Relaxed crystal structures

InVF3 (Pm-3m), relaxed in r2SCAN+rVV10:
{"group": "Pm-3m", "cell": {"a": 4.157}, "sites": [["In", "1b", 0.5, 0.5, 0.5], ["V", "1a", 0, 0, 0], ["F", "3d", 0.5, 0, 0]]}

InVI3 (P63/mmc), relaxed in r2SCAN+rVV10:
{"group": "P6_3/mmc", "cell": {"a": 7.862, "c": 6.544}, "sites": [["In", "2d", "1/3", "2/3", 0.75], ["V", "2a", 0, 0, 0], ["I", "6h", 0.1686, 0.3372, 0.25]]}

GaVI3 (R3c), relaxed in r2SCAN+rVV10:
{"group": "R3c", "cell": {"a": 7.754, "c": 19.33}, "sites": [["Ga", "6a", 0, 0, 0.3], ["V", "6a", 0, 0, 0.001], ["I", "18b", 0.0673, 0.3369, 0.0816]]}

GaVCl3 (R3c), relaxed in r2SCAN+rVV10:
{"group": "R3c", "cell": {"a": 6.893, "c": 16.473}, "sites": [["Ga", "6a", 0, 0, 0.296], ["V", "6a", 0, 0, 0.0315], ["Cl", "18b", 0.0945, 0.3365, 0.1127]]}

InVI3 (Cmcm), relaxed in r2SCAN+rVV10:
{"group": "Cmcm", "cell": {"a": 4.205, "b": 14.496, "c": 10.961}, "sites": [["In", "4c", 0, 0.2652, 0.25], ["V", "4a", 0, 0, 0], ["I", "4c", 0, 0.9424, 0.25], ["I", "8f", 0, 0.6298, 0.4563]]}

InVI3 (Cmcm), relaxed in r2SCAN+U:
{"group": "Cmcm", "cell": {"a": 4.237, "b": 14.844, "c": 11.154}, "sites": [["In", "4c", 0, 0.2732, 0.25], ["V", "4a", 0, 0, 0], ["I", "4c", 0, 0.9448, 0.25], ["I", "8f", 0, 0.6284, 0.4578]]}

GaVI3 (Cmcm), relaxed in r2SCAN+rVV10:
{"group": "Cmcm", "cell": {"a": 4.19, "b": 14.09, "c": 10.732}, "sites": [["Ga", "4c", 0, 0.2695, 0.25], ["V", "4a", 0, 0, 0], ["I", "4c", 0, 0.9327, 0.25], ["I", "8f", 0, 0.6325, 0.4506]]}

GaVI2Br (Cmcm), relaxed in r2SCAN+rVV10:
{"group": "Cmcm", "cell": {"a": 4.132, "b": 14.222, "c": 10.162}, "sites": [["Ga", "4c", 0, 0.2877, 0.25], ["V", "4a", 0, 0, 0], ["Br", "4c", 0, 0.9385, 0.25], ["I", "8f", 0, 0.6317, 0.4484]]}

GaVI2Cl (Cmcm), relaxed in r2SCAN+rVV10:
{"group": "Cmcm", "cell": {"a": 4.106, "b": 14.238, "c": 9.801}, "sites": [["Ga", "4c", 0, 0.2947, 0.25], ["V", "4a", 0, 0, 0], ["Cl", "4c", 0, 0.9419, 0.25], ["I", "8f", 0, 0.6311, 0.4464]]}

GaVI2Br (Pnma), relaxed in r2SCAN+rVV10:
{"group": "Pnma", "cell": {"a": 9.819, "b": 4.065, "c": 15.25}, "sites": [["Ga", "4c", 0.514, 0.25, 0.8297], ["V", "4c", 0.1451, 0.25, 0.0508], ["I", "4c", 0.2674, 0.25, 0.2185], ["I", "4c", 0.1767, 0.25, 0.4908], ["Br", "4c", 0.0158, 0.25, 0.8989]]}

GaVI2Br (Cmcm), relaxed in r2SCAN+rVV10:
{"group": "Cmcm", "cell": {"a": 7.816, "b": 13.237, "c": 6.435}, "sites": [["Ga", "4c", 0, 0.4094, 0.25], ["V", "4a", 0, 0, 0], ["I", "8g", 0.2445, 0.5936, 0.25], ["Br", "4c", 0, 0.8476, 0.25]]}
